Relaxed crystal structures

FeAl2Se4 (P-3m1), relaxed in r2SCAN+rVV10:
{"group": "P-3m1", "cell": {"a": 3.825, "c": 12.819}, "sites": [["Fe", "1a", 0, 0, 0], ["Al", "2d", "1/3", "2/3", 0.2852], ["Se", "2d", "1/3", "2/3", 0.1055], ["Se", "2d", "1/3", "2/3", 0.6309]]}

FeIn2S4 (P-3m1), relaxed in r2SCAN+rVV10:
{"group": "P-3m1", "cell": {"a": 3.84, "c": 12.576}, "sites": [["Fe", "1a", 0, 0, 0], ["In", "2d", "1/3", "2/3", 0.287], ["S", "2d", "1/3", "2/3", 0.0967], ["S", "2d", "1/3", "2/3", 0.621]]}

FeGa2Se4 (P-3m1), relaxed in r2SCAN+rVV10:
{"group": "P-3m1", "cell": {"a": 3.828, "c": 12.802}, "sites": [["Fe", "1a", 0, 0, 0], ["Ga", "2d", "1/3", "2/3", 0.2861], ["Se", "2d", "1/3", "2/3", 0.1038], ["Se", "2d", "1/3", "2/3", 0.6278]]}
